Relaxed structures from a DFT study of gaseous Ir(MeCp)(chd); name: (1,3-cyclohexadiene)(methylcyclopentadienyl)iridium

They can include metastable forms and fragments. An ion may have rearranged or come apart. Learned potentials proposed many of the starting structures.

The cation of Ir(MeCp)(chd) (12 C, 15 H and 1 Ir atoms, charge +1, doublet), relaxed in ωB97X-D3(BJ):
28
pbc="F F F"
Ir 0.16 -0.169 -0.205
C 2.211 0.373 0.353
C 1.651 1.465 -0.399
C 1.49 2.877 0.071
C 1.326 0.954 -1.703
C 1.694 -0.431 -1.758
C 2.272 -0.78 -0.496
H 2.573 0.43 1.379
H 0.652 3.374 -0.439
H 1.323 2.918 1.157
H 2.406 3.446 -0.152
H 0.879 1.53 -2.513
H 1.593 -1.089 -2.62
H 2.651 -1.763 -0.215
C -1.493 -1.68 1.663
C -1.817 -2.253 0.263
C -1.628 -1.226 -0.841
C -1.927 0.146 -0.628
C -1.61 0.678 0.671
C -1.036 -0.23 1.601
H -2.379 -1.719 2.319
H -0.717 -2.278 2.161
H -1.191 -3.13 0.044
H -2.862 -2.605 0.215
H -1.702 -1.597 -1.867
H -2.222 0.814 -1.441
H -1.662 1.754 0.856
H -0.636 0.192 2.527

The anion of Ir(MeCp)(chd) (12 C, 15 H and 1 Ir atoms, charge -1, doublet), relaxed in ωB97X-D3(BJ):
28
pbc="F F F"
Ir -0.325 0.352 0.369
C -2.299 0.489 1.481
C -1.836 -0.87 1.466
C -2.569 -2.046 0.886
C -0.6 -0.922 2.194
C -0.288 0.416 2.623
C -1.335 1.286 2.189
H -3.226 0.847 1.032
H -3.157 -1.741 0.005
H -3.262 -2.503 1.618
H -1.858 -2.82 0.557
H -0.023 -1.822 2.41
H 0.591 0.713 3.196
H -1.399 2.357 2.379
C 1.48 -0.813 -1.938
C 2.675 -0.153 -1.236
C 2.64 1.348 -1.386
C 1.459 1.998 -1.446
C 0.147 1.318 -1.428
C 0.151 -0.156 -1.574
H 1.642 -0.741 -3.035
H 1.451 -1.889 -1.689
H 3.626 -0.566 -1.622
H 2.623 -0.408 -0.158
H 3.582 1.91 -1.358
H 1.458 3.096 -1.489
H -0.665 1.9 -1.886
H -0.681 -0.58 -2.162
